Relaxed crystal structures

CaHfZrN3 (P3m1), relaxed in r2SCAN:
{"group": "P3m1", "cell": {"a": 3.262, "c": 8.228}, "sites": [["Ca", "1a", 0, 0, 0], ["Hf", "1b", "1/3", "2/3", 0.3374], ["Zr", "1c", "2/3", "1/3", 0.664], ["N", "1a", 0, 0, 0.4965], ["N", "1b", "1/3", "2/3", 0.8091], ["N", "1c", "2/3", "1/3", 0.1978]]}

CaHfZrN3 (P3m1), relaxed in PBEsol:
{"group": "P3m1", "cell": {"a": 3.241, "c": 8.17}, "sites": [["Ca", "1a", 0, 0, 0], ["Hf", "1b", "1/3", "2/3", 0.3375], ["Zr", "1c", "2/3", "1/3", 0.6635], ["N", "1a", 0, 0, 0.4971], ["N", "1b", "1/3", "2/3", 0.8092], ["N", "1c", "2/3", "1/3", 0.1965]]}

MgHf2N3 (P63/mmc), relaxed in r2SCAN:
{"group": "P6_3/mmc", "cell": {"a": 3.18, "c": 15.73}, "sites": [["Mg", "2a", 0, 0, 0], ["Hf", "4f", "1/3", "2/3", 0.1597], ["N", "2b", 0, 0, 0.25], ["N", "4f", "1/3", "2/3", 0.9152]]}

MgHf2N3 (Cmmm), relaxed in r2SCAN:
{"group": "Cmmm", "cell": {"a": 4.479, "b": 13.465, "c": 4.455}, "sites": [["Mg", "4i", 0, 0.1703, 0], ["Hf", "4j", 0, 0.3319, 0.5], ["Hf", "2b", 0.5, 0, 0], ["Hf", "2d", 0, 0, 0.5], ["N", "2a", 0, 0, 0], ["N", "2c", 0.5, 0, 0.5], ["N", "4i", 0, 0.3349, 0], ["N", "4j", 0, 0.1668, 0.5]]}

CaHfZrN3 (P3m1), relaxed in PBEsol:
{"group": "P3m1", "cell": {"a": 3.242, "c": 16.35}, "sites": [["Ca", "1a", 0, 0, 0], ["N", "1c", "2/3", "1/3", 0.0962], ["Hf", "1b", "1/3", "2/3", 0.169], ["N", "1a", 0, 0, 0.2427], ["Ca", "1c", "2/3", "1/3", 0.3375], ["N", "1b", "1/3", "2/3", 0.4369], ["Hf", "1a", 0, 0, 0.507], ["N", "1c", "2/3", "1/3", 0.5861], ["Zr", "1b", "1/3", "2/3", 0.6688], ["N", "1a", 0, 0, 0.749], ["Zr", "1c", "2/3", "1/3", 0.8302], ["N", "1b", "1/3", "2/3", 0.9024]]}

CaHfZrN3 (C2/m), relaxed in PBEsol:
{"group": "C2/m", "cell": {"a": 5.635, "b": 9.736, "c": 5.68, "beta": 109.26}, "sites": [["Ca", "4g", 0, 0.166, 0], ["Zr", "2b", 0, 0.5, 0], ["Zr", "2c", 0, 0, 0.5], ["Hf", "4h", 0, 0.6676, 0.5], ["N", "4i", 0.273, 0, 0.2699], ["N", "8j", 0.2481, 0.3386, 0.269]]}

CaHfZrN3 (P3m1), relaxed in r2SCAN:
{"group": "P3m1", "cell": {"a": 3.266, "c": 24.672}, "sites": [["Ca", "1a", 0, 0, 0], ["N", "1c", "2/3", "1/3", 0.0646], ["Hf", "1b", "1/3", "2/3", 0.1129], ["N", "1a", 0, 0, 0.1614], ["Ca", "1c", "2/3", "1/3", 0.226], ["N", "1b", "1/3", "2/3", 0.2914], ["Hf", "1a", 0, 0, 0.3393], ["N", "1c", "2/3", "1/3", 0.3882], ["Ca", "1b", "1/3", "2/3", 0.452], ["N", "1a", 0, 0, 0.5181], ["Hf", "1c", "2/3", "1/3", 0.5649], ["N", "1b", "1/3", "2/3", 0.6171], ["Zr", "1a", 0, 0, 0.6727], ["N", "1c", "2/3", "1/3", 0.7255], ["Zr", "1b", "1/3", "2/3", 0.7785], ["N", "1a", 0, 0, 0.8326], ["Zr", "1c", "2/3", "1/3", 0.8868], ["N", "1b", "1/3", "2/3", 0.935]]}

CaHfZrN3 (P-3m1), relaxed in r2SCAN:
{"group": "P-3m1", "cell": {"a": 3.263, "c": 16.449}, "sites": [["Ca", "2c", 0, 0, 0.25], ["Hf", "2d", "1/3", "2/3", 0.9187], ["Zr", "2d", "1/3", "2/3", 0.4182], ["N", "1a", 0, 0, 0], ["N", "1b", 0, 0, 0.5], ["N", "2d", "1/3", "2/3", 0.1506], ["N", "2d", "1/3", "2/3", 0.6549]]}
